Relaxed surfaces of YCu (Pnma)

Miller indices refer to the conventional cell with roughly a = 7.1 Å, b = 4.5 Å, c = 5.4 Å. A slab's termination, or an adsorbate's site, needn't be the most stable one. Unless it was free, the lattice is the bulk crystal's, which may come from another functional.

A (102) slab (20 Cu and 20 Y atoms), relaxed in r2SCAN:
40
Lattice="4.476 0 0 0 15.3439 0 0 0 26.4315" pbc="T T F"
Cu 1.119 9.48 7.908
Cu 1.119 13.242 7.876
Y 1.119 4.441 8.044
Y 1.119 0.738 8.121
Y 3.357 11.36 8.35
Y 3.357 7.596 8.491
Cu 3.357 2.659 8.705
Cu 3.357 14.196 8.685
Cu 1.119 2.678 10.116
Cu 1.119 6.573 10.066
Y 1.119 13.268 10.55
Y 1.119 9.468 10.624
Y 3.357 4.659 10.748
Y 3.357 0.843 10.903
Cu 3.357 7.501 11.259
Cu 3.357 11.367 11.291
Cu 1.119 11.389 12.736
Cu 1.119 15.251 12.697
Y 1.119 6.528 12.933
Y 1.119 2.749 13.042
Y 3.357 13.279 13.39
Y 3.357 9.5 13.499
Cu 3.357 0.777 13.734
Cu 3.357 4.639 13.696
Cu 1.119 4.661 15.14
Cu 1.119 8.527 15.173
Y 1.119 15.185 15.528
Y 1.119 11.369 15.683
Y 3.357 6.56 15.807
Y 3.357 2.76 15.882
Cu 3.357 13.35 16.316
Cu 3.357 9.455 16.365
Cu 1.119 1.832 17.746
Cu 1.119 13.369 17.727
Y 1.119 8.432 17.941
Y 1.119 4.669 18.082
Y 3.357 15.29 18.311
Y 3.357 11.587 18.387
Cu 3.357 6.548 18.524
Cu 3.357 2.786 18.556

A (101) slab (12 Cu and 12 Y atoms), relaxed in r2SCAN:
24
Lattice="4.476 0 0 0 8.957 0 0 0 27.7434" pbc="T T F"
Y 1.119 6.083 7.865
Y 1.119 2.496 8.776
Cu 3.357 4.538 8.882
Cu 1.119 8.589 9.295
Cu 3.357 0.854 9.814
Cu 1.119 4.89 10.262
Y 3.357 6.986 10.396
Y 3.357 3.33 11.469
Y 1.119 0.463 11.927
Y 1.119 5.724 13.062
Cu 3.357 7.742 13.225
Cu 1.119 2.904 13.492
Cu 3.357 4.044 14.251
Cu 1.119 8.163 14.518
Y 3.357 1.224 14.681
Y 3.357 6.485 15.816
Y 1.119 3.618 16.275
Y 1.119 8.919 17.348
Cu 3.357 2.058 17.482
Cu 1.119 6.094 17.929
Cu 3.357 7.316 18.449
Cu 1.119 2.41 18.862
Y 3.357 4.452 18.968
Y 3.357 0.865 19.879

A (210) slab (16 Cu and 16 Y atoms), relaxed in r2SCAN:
32
Lattice="5.3378 0 0 0 11.4836 0 0 0 24.765" pbc="T T F"
Y 3.443 2.283 7.887
Cu 4.64 4.96 7.887
Y 4.564 8.025 7.887
Cu 3.367 10.702 7.887
Y 1.956 5.67 8.585
Y 0.713 11.412 8.585
Cu 0.707 2.957 8.706
Cu 1.962 8.698 8.706
Cu 4.64 1.526 10.449
Cu 3.366 7.268 10.449
Y 4.586 4.563 10.666
Y 3.421 10.305 10.666
Y 1.926 2.206 11.275
Y 0.743 7.948 11.275
Cu 1.992 5.258 11.518
Cu 0.677 11 11.518
Cu 3.346 3.752 13.247
Cu 4.661 9.494 13.247
Y 4.595 1.062 13.49
Y 3.412 6.804 13.49
Y 0.752 4.447 14.099
Y 1.917 10.189 14.099
Cu 1.971 1.743 14.316
Cu 0.698 7.485 14.316
Cu 3.376 0.312 16.059
Cu 4.63 6.054 16.059
Y 3.382 3.341 16.18
Y 4.625 9.082 16.18
Y 0.774 0.986 16.878
Cu 0.698 4.05 16.878
Y 1.895 6.728 16.878
Cu 1.971 9.792 16.878

A (001) slab (12 Cu and 12 Y atoms), relaxed in r2SCAN:
24
Lattice="4.476 0 0 0 7.1928 0 0 0 30.0074" pbc="T T F"
Y 1.119 5.888 7.8
Cu 3.357 3.95 7.864
Y 1.119 2.308 8.872
Cu 3.357 0.229 8.986
Cu 1.119 7.041 10.295
Y 3.357 4.92 10.39
Y 3.357 1.329 11.593
Cu 1.119 3.344 11.644
Cu 3.357 3.835 13.001
Y 1.119 5.885 13.07
Cu 3.357 0.211 14.335
Y 1.119 2.298 14.269
Y 3.357 4.895 15.738
Cu 1.119 6.982 15.672
Y 3.357 1.308 16.937
Cu 1.119 3.358 17.006
Cu 3.357 3.849 18.364
Y 1.119 5.864 18.414
Y 1.119 2.273 19.618
Cu 3.357 0.152 19.712
Cu 1.119 6.964 21.021
Y 3.357 4.885 21.135
Cu 1.119 3.242 22.143
Y 3.357 1.305 22.207

A (211) slab (20 Cu and 20 Y atoms), relaxed in r2SCAN:
40
Lattice="6.9661 0 0 -1.2142 9.9392 0 0 0 26.4892" pbc="T T F"
Y 6.6 0.094 7.769
Cu 1.05 2.654 8.03
Y 3.506 4.451 8.248
Cu 0.418 8.072 8.285
Y 3.121 0.767 8.471
Cu 5.038 7.162 8.507
Cu 5.569 2.502 8.775
Y 0.016 5.184 8.898
Y 2.669 7.596 10.096
Cu 5.244 0.344 10.279
Cu 4.659 5.615 10.55
Y 0.71 2.106 10.745
Cu 2.195 4.759 10.832
Y -0.798 8.313 10.828
Cu 2.844 0.108 11.274
Y 4.214 2.815 11.377
Y -0.152 5.237 12.59
Cu 1.238 7.953 12.771
Cu 1.848 3.306 13.084
Y 3.629 9.682 13.228
Y 3.337 5.934 13.262
Cu 6.332 2.37 13.405
Cu 5.728 7.662 13.719
Y 1.367 0.439 13.899
Y 3.966 2.861 15.112
Cu 5.337 5.569 15.215
Cu 5.985 0.917 15.657
Y 0.504 3.57 15.744
Y 0.798 7.302 15.661
Cu 3.521 0.061 15.94
Cu 2.936 5.332 16.21
Y 4.297 8.019 16.393
Y 1.198 0.492 17.591
Cu 2.611 3.174 17.714
Y 5.06 4.909 18.018
Cu 1.928 8.454 17.982
Y 4.675 1.226 18.241
Cu -0.418 7.544 18.204
Cu 0.164 3.023 18.459
Y 1.581 5.583 18.72

A (301) slab (20 Cu and 20 Y atoms), relaxed in r2SCAN:
40
Lattice="4.476 0 0 0 17.5547 0 0 0 24.99" pbc="T T F"
Y 3.357 1.647 7.845
Cu 3.357 16.415 7.865
Y 1.119 4.648 8.133
Cu 1.119 7.587 8.148
Cu 3.357 8.746 8.224
Y 3.357 11.673 8.387
Y 1.119 14.66 8.493
Cu 1.119 17.481 8.549
Cu 3.357 3.818 9.779
Y 3.357 6.637 10.005
Y 1.119 9.479 10.125
Cu 1.119 12.37 10.112
Cu 3.357 13.791 10.239
Y 3.357 16.729 10.534
Y 1.119 2.008 10.674
Cu 1.119 4.82 10.881
Cu 3.357 8.708 12.035
Y 3.357 11.545 12.026
Y 1.119 14.348 12.269
Cu 3.357 1.158 12.54
Cu 1.119 17.293 12.45
Y 3.357 4.104 12.721
Y 1.119 6.907 12.964
Cu 1.119 9.744 12.955
Cu 3.357 13.632 14.109
Y 3.357 16.444 14.316
Y 1.119 1.722 14.456
Cu 1.119 4.661 14.751
Cu 3.357 6.081 14.878
Y 3.357 8.973 14.865
Y 1.119 11.815 14.985
Cu 1.119 14.634 15.211
Cu 3.357 0.971 16.441
Y 3.357 3.791 16.497
Y 1.119 6.778 16.603
Cu 1.119 9.706 16.766
Cu 3.357 10.865 16.842
Y 3.357 13.804 16.857
Cu 1.119 2.037 17.125
Y 1.119 16.805 17.145

A (012) slab (20 Cu and 20 Y atoms), relaxed in r2SCAN:
40
Lattice="7.1928 0 0 0 10.4225 0 0 0 26.786" pbc="T T F"
Y 1.245 4.971 7.951
Cu 5.717 7.361 8.562
Y 2.263 1.378 8.864
Y 4.861 4.138 8.857
Cu 3.851 9.039 8.904
Cu 3.389 6.599 8.96
Y 5.814 0.645 9.816
Cu 0.198 3.203 9.829
Cu 6.877 5.809 10.022
Y 1.197 8.321 9.951
Cu 3.834 2.469 11.02
Cu 3.28 10.303 11.007
Y 2.246 5.05 11.177
Y 4.883 7.738 11.165
Y 1.247 1.682 12.2
Y 5.892 4.358 12.219
Cu 6.962 9.567 12.224
Cu 0.211 6.995 12.274
Y 4.913 1.045 13.275
Cu 3.365 3.641 13.332
Cu 3.828 6.269 13.454
Y 2.28 8.865 13.511
Cu 6.982 2.915 14.512
Cu 0.231 0.343 14.562
Y 1.3 5.552 14.567
Y 5.946 8.229 14.586
Y 2.31 2.172 15.621
Y 4.947 4.86 15.609
Cu 3.359 7.441 15.766
Cu 3.913 10.03 15.779
Y 5.996 1.589 16.835
Cu 0.315 4.101 16.764
Cu 6.994 6.707 16.957
Y 1.379 9.266 16.97
Cu 3.804 3.311 17.826
Cu 3.342 0.871 17.882
Y 2.332 5.772 17.929
Y 4.93 8.532 17.923
Cu 1.476 2.549 18.224
Y 5.948 4.94 18.835

A (201) slab (16 Cu and 16 Y atoms), relaxed in r2SCAN with the first 11 atoms held:
32
Lattice="4.476 0 0 0 12.8727 0 0 0 27.094" pbc="T T F"
Cu 1.119 3.038 11.732
Y 1.119 7.739 11.868
Cu 1.119 10.605 12.493
Cu 3.357 11.937 12.854
Y 3.357 1.93 13.479
Cu 3.357 6.631 13.615
Y 1.119 4.694 14.153
Y 3.357 9.402 14.177
Cu 1.119 7.465 14.714
Y 1.119 12.166 14.851
Cu 1.119 2.159 15.476
Cu 3.357 10.395 7.869
Y 1.119 8.553 8.241
Y 3.357 0.324 8.274
Cu 1.119 11.357 8.709
Y 1.119 3.289 8.989
Cu 1.119 6.101 9.644
Cu 3.357 7.437 9.73
Cu 3.357 2.19 10.526
Y 3.357 10.3 10.529
Y 1.119 0.255 11.104
Y 3.357 4.968 11.182
Cu 3.357 3.532 15.91
Y 3.357 6.379 16.461
Cu 3.357 11.126 16.529
Y 3.357 0.971 17.128
Y 1.119 9.198 17.096
Y 1.119 3.88 17.72
Cu 1.119 11.95 17.75
Cu 1.119 6.762 18.431
Cu 3.357 7.99 18.706
Y 3.357 10.877 19.218
